Relaxed structures: Fm-3m SrSe(100) on P-4m2 AlGaAs2(100) [zincblende (110)]

6 cells of SrSe(100) on 5 of AlGaAs2(100), with [01-3] along [02-1]; the film is strained by +1.1% and −4.4% in the plane and +0.7% along its normal. The learned potential PET-MAD placed the film on the substrate, for up to three pairs of terminations. DFT then relaxed up to 6 Å on each side of the interface, with the rest of the substrate held and the rest of the film rigid, and the same atoms of each slab alone.

The interface (30 Al, 60 As, 30 Ga, 36 Se and 36 Sr atoms), relaxed in r2SCAN+rVV10:
192
Lattice="-7.9918 5.6719 0 -3.9959 -11.3438 0 0 0 56" pbc="T T F"
As -5.997 -7.261 7.483
As -9.993 -1.589 7.483
As -5.997 -1.589 7.483
As -2.001 -1.589 7.483
As -5.997 4.082 7.483
Ga -7.995 -6.09 8.175
Ga -3.999 -6.09 8.175
Ga -7.995 -0.418 8.175
Ga -3.999 -0.418 8.175
Ga -7.995 5.254 8.175
Al -5.994 -8.497 9.614
Al -9.99 -2.825 9.614
Al -5.994 -2.825 9.614
Al -1.998 -2.825 9.614
Al -5.994 2.846 9.614
As -3.998 -9.912 9.732
As -7.994 -4.241 9.732
As -3.998 -4.24 9.732
As -7.994 1.431 9.732
As -3.998 1.431 9.732
As -5.991 -7.128 11.687
Ga -7.988 -5.69 11.73
Ga -3.992 -5.69 11.73
As -9.987 -1.456 11.687
As -5.991 -1.456 11.687
As -1.995 -1.456 11.687
Ga -7.988 -0.018 11.73
Ga -3.992 -0.018 11.73
As -5.991 4.216 11.687
Ga -7.988 5.654 11.73
As -3.996 -9.923 13.708
Al -5.994 -8.508 13.708
As -7.992 -4.251 13.708
As -3.996 -4.251 13.708
Al -9.99 -2.836 13.708
Al -5.994 -2.836 13.708
Al -1.998 -2.836 13.708
As -7.992 1.421 13.708
As -3.996 1.421 13.708
Al -5.994 2.836 13.708
As -5.994 -7.093 15.706
Ga -7.992 -5.672 15.706
Ga -3.996 -5.672 15.706
As -9.99 -1.421 15.706
As -5.994 -1.421 15.706
As -1.998 -1.421 15.706
Ga -7.992 0 15.706
Ga -3.996 0 15.706
Ga 0 0 15.706
As -5.994 4.251 15.706
As -3.996 -9.923 17.704
Al -5.994 -8.508 17.704
As -7.992 -4.251 17.704
As -3.996 -4.251 17.704
Al -9.99 -2.836 17.704
Al -5.994 -2.836 17.704
Al -1.998 -2.836 17.704
As -7.992 1.421 17.704
As -3.996 1.421 17.704
Al -5.994 2.836 17.704
As -5.994 -7.093 19.702
Ga -7.992 -5.672 19.702
Ga -3.996 -5.672 19.702
As -9.99 -1.421 19.702
As -5.994 -1.421 19.702
As -1.998 -1.421 19.702
Ga -7.992 0 19.702
Ga -3.996 0 19.702
Ga 0 0 19.702
As -5.994 4.251 19.702
As -3.996 -9.923 21.7
Al -5.994 -8.508 21.7
As -7.992 -4.251 21.7
As -3.996 -4.251 21.7
Al -9.99 -2.836 21.7
Al -5.994 -2.836 21.7
Al -1.998 -2.836 21.7
As -7.992 1.421 21.7
As -3.996 1.421 21.7
Al -5.994 2.836 21.7
As -5.994 -7.093 23.698
Ga -7.992 -5.672 23.698
Ga -3.996 -5.672 23.698
As -9.99 -1.421 23.698
As -5.994 -1.421 23.698
As -1.998 -1.421 23.698
Ga -7.992 0 23.698
Ga -3.996 0 23.698
Ga 0 0 23.698
As -5.994 4.251 23.698
Al -6.007 2.791 25.645
As -3.999 -9.925 25.697
Al -6.015 -8.526 25.665
As -7.981 -4.213 25.66
As -4.005 -4.24 25.689
Al -1.989 -2.852 25.714
Al -9.987 -2.82 25.683
As -7.995 1.374 25.718
As -4.01 1.367 25.715
Al -5.988 -2.784 25.782
As -10.007 -7.047 27.58
As -5.997 -7.006 27.608
Ga -8.029 -5.636 27.631
Ga -3.957 -5.621 27.714
As -9.942 -1.367 27.684
Ga -4.003 -0.064 27.747
Ga -0.075 -0.027 27.691
As -2.014 -1.482 27.751
Ga -7.897 0.051 27.818
As -6.003 -1.514 27.947
Al -6.009 -8.854 29.113
Al -10.039 -3.28 29.129
Al -5.952 2.501 29.154
As -4.057 -10.069 29.785
As -8.118 -4.55 29.809
As -3.922 -4.428 29.786
Al -2.036 -2.858 29.807
As -3.977 1.294 29.801
Al -6.049 -3.265 29.877
As -7.932 1.405 29.893
Se -2.385 -1.654 31.972
Sr -5.593 -0.271 32.442
Se -6.386 -3.15 32.451
Sr -5.505 -10.063 32.714
Sr -7.543 -6.133 32.722
Se -4.591 -7.22 32.803
Sr -3.483 -4.44 32.845
Sr -9.596 -2.464 32.867
Sr -7.478 3.179 32.853
Se -10.512 -5.321 32.978
Se -4.501 2.413 32.976
Se -8.574 0.328 33.066
Se -5.461 -0.545 35.837
Se -5.54 -10.048 35.907
Sr -4.544 -7.194 35.917
Se -7.484 -6.165 35.921
Se -3.55 -4.321 35.944
Sr -6.504 -3.339 35.941
Sr -10.512 -5.294 35.978
Se -9.505 -2.461 35.963
Sr -2.534 -1.509 36.026
Sr -8.492 0.373 36.015
Sr -4.513 2.314 35.971
Se -7.566 3.228 35.97
Sr -5.519 -10.002 39.087
Se -4.52 -7.166 39.087
Sr -7.517 -6.221 39.087
Se -10.514 -5.276 39.087
Sr -3.521 -4.33 39.087
Se -6.518 -3.385 39.087
Sr -9.515 -2.439 39.087
Se -2.522 -1.494 39.087
Sr -5.519 -0.549 39.087
Se -8.516 0.396 39.087
Se -4.52 2.287 39.087
Sr -7.517 3.232 39.087
Se -5.519 -10.002 42.235
Sr -4.52 -7.166 42.235
Se -7.517 -6.221 42.235
Sr -10.514 -5.276 42.235
Se -3.521 -4.33 42.235
Sr -6.518 -3.385 42.235
Se -9.515 -2.439 42.235
Sr -2.522 -1.494 42.235
Se -5.519 -0.549 42.235
Sr -8.516 0.396 42.235
Sr -4.52 2.287 42.235
Se -7.517 3.232 42.235
Sr -5.512 -10.001 45.384
Se -4.518 -7.163 45.358
Sr -7.51 -6.22 45.384
Se -10.511 -5.272 45.358
Sr -3.514 -4.329 45.384
Se -6.516 -3.382 45.358
Sr -9.508 -2.439 45.384
Se -2.52 -1.491 45.358
Sr -5.512 -0.548 45.384
Se -8.513 0.4 45.358
Se -4.518 2.29 45.358
Sr -7.51 3.233 45.384
Sr -4.516 -7.164 48.437
Sr -10.51 -5.274 48.437
Sr -6.514 -3.383 48.437
Sr -2.518 -1.492 48.437
Sr -8.512 0.398 48.437
Sr -4.516 2.289 48.437
Se -5.515 -10 48.523
Se -7.513 -6.218 48.523
Se -3.517 -4.328 48.523
Se -9.511 -2.437 48.523
Se -5.515 -0.546 48.523
Se -7.513 3.235 48.523

The strained slab of Fm-3m SrSe(100) alone (36 Se and 36 Sr atoms), relaxed in r2SCAN+rVV10:
72
Lattice="-7.9918 5.6719 0 -3.9959 -11.3438 0 0 0 28.8" pbc="T T F"
Se -4.522 -7.171 6.54
Se -10.513 -5.281 6.541
Se -6.519 -3.39 6.538
Se -2.522 -1.499 6.538
Se -8.517 0.392 6.544
Se -4.52 2.283 6.541
Sr -5.517 -10.007 6.625
Sr -7.516 -6.225 6.624
Sr -3.519 -4.337 6.626
Sr -9.515 -2.444 6.625
Sr -5.518 -0.555 6.623
Sr -7.514 3.227 6.626
Se -5.521 -10.007 9.702
Sr -4.52 -7.172 9.676
Se -7.519 -6.225 9.701
Sr -10.514 -5.281 9.676
Se -3.523 -4.334 9.703
Sr -6.518 -3.39 9.675
Se -9.517 -2.444 9.703
Sr -2.522 -1.5 9.675
Se -5.519 -0.554 9.701
Sr -8.515 0.39 9.675
Sr -4.52 2.281 9.674
Se -7.519 3.228 9.702
Sr -5.523 -10.008 12.826
Se -4.524 -7.172 12.826
Sr -7.521 -6.226 12.826
Se -10.518 -5.281 12.826
Sr -3.525 -4.336 12.826
Se -6.522 -3.39 12.826
Sr -9.519 -2.445 12.826
Se -2.526 -1.5 12.826
Sr -5.523 -0.555 12.826
Se -8.52 0.391 12.826
Se -4.524 2.281 12.826
Sr -7.521 3.227 12.826
Se -5.523 -10.008 15.974
Sr -4.524 -7.172 15.974
Se -7.521 -6.226 15.974
Sr -10.518 -5.281 15.974
Se -3.525 -4.336 15.974
Sr -6.522 -3.39 15.974
Se -9.519 -2.445 15.974
Sr -2.526 -1.5 15.974
Se -5.523 -0.555 15.974
Sr -8.52 0.391 15.974
Sr -4.524 2.281 15.974
Se -7.521 3.227 15.974
Sr -5.516 -10.007 19.123
Se -4.521 -7.168 19.097
Sr -7.513 -6.225 19.123
Se -10.515 -5.278 19.097
Sr -3.518 -4.335 19.123
Se -6.519 -3.387 19.097
Sr -9.511 -2.444 19.123
Se -2.523 -1.497 19.097
Sr -5.516 -0.554 19.123
Se -8.517 0.394 19.097
Se -4.521 2.285 19.097
Sr -7.513 3.228 19.123
Sr -4.519 -7.17 22.176
Sr -10.513 -5.279 22.176
Sr -6.517 -3.389 22.176
Sr -2.522 -1.498 22.176
Sr -8.515 0.393 22.176
Sr -4.519 2.283 22.176
Se -5.519 -10.005 22.262
Se -7.517 -6.224 22.262
Se -3.521 -4.333 22.262
Se -9.515 -2.443 22.262
Se -5.519 -0.552 22.262
Se -7.517 3.229 22.262

The interface (30 Al, 60 As, 30 Ga, 36 Se and 36 Sr atoms), relaxed in r2SCAN+rVV10:
192
Lattice="-7.9918 5.6719 0 -3.9959 -11.3438 0 0 0 56" pbc="T T F"
As -4.005 -10.103 7.364
As -8.001 -4.431 7.364
As -4.005 -4.431 7.364
As -8.001 1.241 7.364
As -4.005 1.241 7.364
Al -6.002 -8.917 8.021
Al -9.998 -3.245 8.021
Al -6.002 -3.245 8.021
Al -2.006 -3.245 8.021
Al -6.002 2.427 8.021
Ga -3.996 -11.322 9.511
Ga -7.992 -5.65 9.511
Ga -3.996 -5.65 9.511
Ga -7.992 0.022 9.511
Ga -3.996 0.022 9.511
As -9.991 -7.084 9.603
As -5.995 -7.084 9.603
As -9.991 -1.412 9.603
As -5.995 -1.412 9.603
As -1.999 -1.412 9.603
As -3.999 -9.939 11.578
Al -5.996 -8.516 11.603
As -7.995 -4.267 11.578
As -3.999 -4.267 11.578
Al -9.992 -2.844 11.603
Al -5.996 -2.844 11.603
Al -2 -2.844 11.603
As -7.995 1.404 11.578
As -3.999 1.405 11.578
Al -5.996 2.828 11.603
As -5.994 -7.093 13.589
Ga -7.992 -5.672 13.589
Ga -3.996 -5.672 13.589
As -9.99 -1.421 13.589
As -5.994 -1.421 13.589
As -1.998 -1.421 13.589
Ga -7.992 0 13.589
Ga -3.996 0 13.589
Ga 0 0 13.589
As -5.994 4.251 13.589
As -3.996 -9.923 15.586
Al -5.994 -8.508 15.586
As -7.992 -4.251 15.586
As -3.996 -4.251 15.586
Al -9.99 -2.836 15.586
Al -5.994 -2.836 15.586
Al -1.998 -2.836 15.586
As -7.992 1.421 15.586
As -3.996 1.421 15.586
Al -5.994 2.836 15.586
As -5.994 -7.093 17.584
Ga -7.992 -5.672 17.584
Ga -3.996 -5.672 17.584
As -9.99 -1.421 17.584
As -5.994 -1.421 17.584
As -1.998 -1.421 17.584
Ga -7.992 0 17.584
Ga -3.996 0 17.584
Ga 0 0 17.584
As -5.994 4.251 17.584
As -3.996 -9.923 19.582
Al -5.994 -8.508 19.582
As -7.992 -4.251 19.582
As -3.996 -4.251 19.582
Al -9.99 -2.836 19.582
Al -5.994 -2.836 19.582
Al -1.998 -2.836 19.582
As -7.992 1.421 19.582
As -3.996 1.421 19.582
Al -5.994 2.836 19.582
As -5.994 -7.093 21.58
Ga -7.992 -5.672 21.58
Ga -3.996 -5.672 21.58
As -9.99 -1.421 21.58
As -5.994 -1.421 21.58
As -1.998 -1.421 21.58
Ga -7.992 0 21.58
Ga -3.996 0 21.58
Ga 0 0 21.58
As -5.994 4.251 21.58
As -3.996 -9.923 23.578
Al -5.994 -8.508 23.578
As -7.992 -4.251 23.578
As -3.996 -4.251 23.578
Al -9.99 -2.836 23.578
Al -5.994 -2.836 23.578
Al -1.998 -2.836 23.578
As -7.992 1.421 23.578
As -3.996 1.421 23.578
Al -5.994 2.836 23.578
Ga -7.993 -5.703 25.538
Ga -4.005 -5.693 25.539
As -5.993 -7.127 25.581
Ga -11.977 -5.664 25.621
As -9.995 -1.444 25.601
As -5.984 -1.426 25.589
As -1.985 -1.425 25.58
Ga -7.99 -0.014 25.551
Ga -3.983 -0.002 25.567
As -5.994 4.22 25.609
As -7.996 -4.216 27.502
As -3.997 -4.208 27.515
As -7.971 1.452 27.546
Al -5.949 -8.511 27.627
Al -10.039 -2.869 27.63
Al -6.013 -2.812 27.625
Al -1.984 -2.813 27.611
As -3.973 1.413 27.598
As -4.005 -9.991 27.692
Al -5.954 2.865 27.684
Ga -3.99 -6.068 29.023
Ga -7.955 -6.042 29.044
Ga -8.013 -0.401 29.067
Ga -3.997 -0.441 29.168
As -5.97 -7.229 29.727
As -10.007 -1.579 29.722
As -2 -1.642 29.736
Ga -7.994 5.48 29.68
As -6.036 -1.598 29.786
As -5.914 4.132 29.775
Se -4.175 -10.826 32.124
Sr -3.145 -8.016 32.809
Sr -1.224 -2.4 32.844
Sr -9.147 -6.252 32.879
Se -2.204 -5.195 32.913
Se -8.192 -3.41 32.919
Sr -3.246 1.44 32.926
Sr -5.199 -4.256 32.967
Se -4.167 -1.406 33.03
Sr -7.177 -0.566 32.954
Se -6.233 2.273 32.994
Se -6.173 -7.114 33.12
Se -3.188 -8.104 36.002
Se -9.234 -6.196 36.04
Sr -2.191 -5.239 36.022
Sr -8.19 -3.373 36.027
Se -1.177 -2.378 36.021
Se -3.146 1.368 36.048
Sr -6.194 2.297 36.05
Sr -4.182 -10.912 36.137
Sr -6.184 -7.124 36.102
Se -5.181 -4.289 36.085
Sr -4.186 -1.456 36.069
Se -7.202 -0.537 36.08
Se -4.189 -10.918 39.195
Sr -3.19 -8.082 39.195
Se -6.187 -7.137 39.195
Sr -9.184 -6.192 39.195
Se -2.191 -5.247 39.195
Sr -5.188 -4.301 39.195
Se -8.185 -3.356 39.195
Sr -1.192 -2.411 39.195
Se -4.189 -1.465 39.195
Sr -7.186 -0.52 39.195
Sr -3.19 1.371 39.195
Se -6.187 2.316 39.195
Sr -4.189 -10.918 42.343
Se -3.19 -8.082 42.343
Sr -6.187 -7.137 42.343
Se -9.184 -6.192 42.343
Sr -2.191 -5.247 42.343
Se -5.188 -4.301 42.343
Sr -8.185 -3.356 42.343
Se -1.192 -2.411 42.343
Sr -4.189 -1.465 42.343
Se -7.186 -0.52 42.343
Se -3.19 1.371 42.343
Sr -6.187 2.316 42.343
Se -4.186 -10.915 45.466
Sr -3.183 -8.082 45.492
Se -6.184 -7.134 45.466
Sr -9.177 -6.191 45.492
Se -2.188 -5.243 45.466
Sr -5.181 -4.3 45.492
Se -8.182 -3.353 45.466
Sr -1.185 -2.41 45.492
Se -4.186 -1.462 45.466
Sr -7.179 -0.519 45.492
Sr -3.183 1.372 45.492
Se -6.184 2.319 45.466
Sr -4.184 -10.916 48.544
Sr -6.182 -7.135 48.544
Sr -2.186 -5.245 48.544
Sr -8.18 -3.354 48.544
Sr -4.184 -1.463 48.544
Sr -6.182 2.318 48.544
Se -3.186 -8.08 48.631
Se -9.18 -6.189 48.631
Se -5.184 -4.299 48.631
Se -1.188 -2.408 48.631
Se -7.182 -0.518 48.631
Se -3.186 1.373 48.631
